Relaxed point defects in Mg2SiO4 (Fd-3m)

Each is one defect in a periodic cell, named by the atoms that it adds and removes. Nearby atoms may have rearranged, and its site needn't be the most stable one. Unless it was free, the lattice is the bulk crystal's, which may come from another functional.

One interstitial H atom (HMg8O16Si4, net moment 1 μB), relaxed in r2SCAN with the lattice free:
29
Lattice="4.0486 -4.0486 0 4.0442 4.0442 -0.0046 -0.0046 -0.0045 8.0921" pbc="T T T"
Mg 2.028 -2.022 0.007
H 0.002 0.001 0.01
Mg 4.05 0 0.005
O 4.108 -2.028 0.064
O 2.022 0.058 0.064
Si 1.015 1.013 1.018
Mg 6.064 -0.003 2.035
O 0.061 0.06 2.03
O 1.98 1.979 1.98
Mg 4.047 2.014 2.035
O 2.075 -1.975 2.075
O 4.001 -0.049 2.085
Si 3.038 -1.012 3.042
O 4 -1.974 4.004
O 2.076 -0.05 4.004
Mg 0.002 0 4.053
O 6.02 0.046 4.098
Mg 2.024 2.023 4.051
O 4.096 1.97 4.098
Si 5.058 1.008 5.06
O 4.095 0.045 6.017
O 6.022 1.972 6.026
Mg 4.05 -2.017 6.066
Mg 2.033 0 6.066
O 2.068 2.067 6.121
O 3.987 3.986 6.072
Si 3.034 3.032 7.083
O 6.074 -0.062 8.037
O 3.988 2.024 8.037
